Relaxed structures: Y2IrSi2

Films of Y2IrSi2 with (010) faces were cut to different thicknesses. Each has the bulk's composition, and bare surfaces. Indices refer to the conventional cell of the ordered crystal (C2/m). The in-plane lattice was held at the bulk's, and all atoms relaxed.

Y2IrSi2 (C2/m), relaxed in PBEsol:
{"group": "C2/m", "cell": {"a": 10.531, "b": 4.172, "c": 9.95, "beta": 119.08}, "sites": [["Ir", "4i", 0.2259, 0.5, 0.8748], ["Si", "4i", 0.0096, 0.5, 0.3763], ["Si", "4i", 0.1428, 0.5, 0.0658], ["Y", "4i", 0.007, 0, 0.1779], ["Y", "4i", 0.1843, 0, 0.6077]]}

The (010) surface of Y2IrSi2 (C2/m), 4.2 Å film, relaxed in r2SCAN:
20
Lattice="10.4907 -0.0099 0 -4.6755 8.8891 0 0 0 15.086" pbc="T T F"
Si 0.93 0.826 6.317
Si 4.885 8.053 6.317
Y 7.019 0.78 6.413
Y -1.203 8.099 6.413
Y 3.828 3.128 6.474
Y 1.987 5.751 6.474
Si 8.64 3.347 6.872
Si -2.824 5.532 6.872
Ir 0.531 3.149 6.977
Ir 5.284 5.73 6.977
Ir 2.377 1.29 8.109
Ir 3.439 7.589 8.109
Si 4.759 1.082 8.214
Si 1.056 7.797 8.214
Y 9.57 1.302 8.612
Y -3.755 7.577 8.612
Y 6.38 3.65 8.673
Y -0.565 5.229 8.673
Si 1.977 3.613 8.769
Si 3.838 5.266 8.769

The (010) surface of Y2IrSi2 (C2/m), 4.2 Å film, relaxed in PBEsol:
20
Lattice="10.3941 0.0001 0 -4.6241 8.8098 0 0 0 15.086" pbc="T T F"
Si 0.925 0.813 6.299
Si 4.845 7.997 6.299
Y 6.932 0.773 6.445
Y -1.162 8.037 6.445
Y 3.81 3.115 6.501
Y 1.96 5.695 6.501
Si 8.557 3.313 6.833
Si -2.787 5.497 6.833
Ir 0.537 3.124 6.972
Ir 5.233 5.686 6.972
Ir 2.348 1.281 8.114
Ir 3.422 7.529 8.114
Si 4.722 1.092 8.253
Si 1.048 7.718 8.253
Y 9.469 1.29 8.585
Y 6.348 3.632 8.641
Y -0.577 5.178 8.641
Y -3.699 7.52 8.585
Si 1.96 3.592 8.787
Si 3.81 5.218 8.787

The (010) surface of Y2IrSi2 (C2/m), 6.3 Å film, relaxed in r2SCAN:
30
Lattice="10.4907 -0.0099 0 -4.6755 8.8891 0 0 0 17.1719" pbc="T T F"
Si 1.004 0.813 6.45
Y 3.702 2.898 6.428
Y 2.113 5.981 6.428
Si 4.811 8.066 6.45
Si -1.73 3.416 6.451
Si 7.545 5.463 6.451
Y 6.984 0.67 6.572
Y -1.169 8.209 6.572
Ir 0.691 3.2 6.683
Ir 5.124 5.679 6.683
Si 4.779 1.153 8.586
Ir 2.295 1.294 8.586
Y 9.646 1.545 8.586
Y 6.592 3.678 8.586
Si 1.817 3.763 8.586
Si 3.999 5.116 8.586
Y -0.776 5.201 8.586
Y -3.831 7.334 8.586
Ir 3.521 7.585 8.586
Si 1.036 7.726 8.586
Ir 0.691 3.2 10.489
Ir 5.124 5.679 10.489
Y 6.984 0.67 10.6
Y -1.169 8.209 10.6
Si 1.004 0.813 10.722
Y 3.702 2.898 10.744
Si -1.73 3.416 10.721
Si 7.545 5.463 10.721
Y 2.113 5.981 10.744
Si 4.811 8.066 10.722

The (010) surface of Y2IrSi2 (C2/m), 6.3 Å film, relaxed in PBEsol:
30
Lattice="10.3941 0.0001 0 -4.6241 8.8098 0 0 0 17.1719" pbc="T T F"
Si 0.991 0.787 6.465
Y 3.705 2.909 6.488
Si -1.712 3.369 6.471
Si 7.482 5.441 6.471
Y 2.065 5.901 6.488
Si 4.779 8.023 6.465
Y 6.908 0.662 6.626
Y -1.138 8.148 6.626
Ir 0.684 3.153 6.676
Ir 5.086 5.657 6.676
Si 4.742 1.185 8.586
Ir 2.244 1.283 8.586
Y 9.543 1.533 8.586
Y 6.543 3.639 8.586
Si 1.782 3.766 8.586
Si 3.988 5.044 8.586
Y -0.773 5.171 8.586
Y -3.773 7.277 8.586
Ir 3.526 7.527 8.586
Si 1.028 7.625 8.586
Y 6.908 0.662 10.546
Ir 0.684 3.153 10.496
Ir 5.086 5.657 10.496
Y -1.138 8.148 10.546
Si 0.991 0.787 10.707
Y 3.705 2.909 10.684
Si -1.712 3.369 10.701
Si 7.482 5.441 10.701
Y 2.065 5.901 10.684
Si 4.779 8.023 10.707

The (010) surface of Y2IrSi2 (C2/m), 8.3 Å film, relaxed in r2SCAN:
40
Lattice="10.4907 -0.0099 0 -4.6755 8.8891 0 0 0 19.2579" pbc="T T F"
Si 0.945 0.833 6.276
Si 4.871 8.046 6.276
Y 7.006 0.735 6.432
Y -1.191 8.144 6.432
Y 3.704 2.961 6.489
Si -1.723 3.43 6.496
Si 7.538 5.449 6.496
Y 2.112 5.918 6.489
Ir 0.667 3.17 6.764
Ir 5.148 5.71 6.764
Ir 2.294 1.103 8.323
Ir 3.521 7.776 8.323
Si 4.761 1.111 8.422
Si 1.054 7.768 8.422
Y 9.637 1.542 8.63
Y -3.821 7.337 8.63
Y 6.583 3.731 8.651
Y -0.768 5.148 8.651
Si 1.711 3.572 8.756
Si 4.105 5.308 8.756
Si 1.197 0.868 10.502
Si 4.618 8.011 10.502
Y 6.815 0.699 10.607
Y 3.762 2.887 10.628
Y 2.053 5.992 10.628
Y -1 8.18 10.607
Si 8.637 3.318 10.836
Si -2.822 5.561 10.836
Ir 0.613 3.337 10.935
Ir 5.202 5.543 10.935
Ir 2.24 1.27 12.494
Ir 3.575 7.609 12.494
Si 4.631 1.01 12.762
Y 9.695 1.469 12.769
Y 6.392 3.694 12.825
Y -0.577 5.185 12.825
Y -3.88 7.411 12.769
Si 1.184 7.869 12.762
Si 1.963 3.606 12.982
Si 3.852 5.273 12.982

The (010) surface of Y2IrSi2 (C2/m), 8.3 Å film, relaxed in PBEsol:
40
Lattice="10.3941 0.0001 0 -4.6241 8.8098 0 0 0 19.2579" pbc="T T F"
Si 0.931 0.814 6.294
Si 4.839 7.996 6.294
Y 6.942 0.714 6.517
Y 3.724 2.984 6.55
Si -1.701 3.394 6.516
Si 7.471 5.416 6.516
Y 2.046 5.826 6.55
Y -1.172 8.096 6.517
Ir 0.668 3.146 6.773
Ir 5.102 5.664 6.773
Ir 2.256 1.136 8.342
Ir 3.514 7.674 8.342
Si 4.722 1.133 8.458
Si 1.048 7.677 8.458
Y 9.541 1.542 8.63
Y -3.771 7.268 8.63
Y 6.527 3.687 8.657
Y -0.757 5.123 8.657
Si 1.73 3.606 8.756
Si 4.04 5.204 8.756
Si 1.155 0.799 10.502
Si 4.615 8.011 10.502
Y 6.752 0.718 10.601
Y 3.738 2.863 10.627
Y 2.032 5.947 10.627
Y -0.982 8.092 10.601
Si 8.557 3.272 10.8
Si -2.787 5.538 10.8
Ir 0.629 3.269 10.916
Ir 5.141 5.541 10.916
Ir 2.217 1.259 12.485
Ir 3.553 7.55 12.485
Si 4.586 1.011 12.742
Y 9.555 1.421 12.708
Y 6.338 3.691 12.741
Y -0.567 5.118 12.741
Y -3.785 7.389 12.708
Si 1.184 7.799 12.742
Si 1.954 3.591 12.964
Si 3.816 5.219 12.964
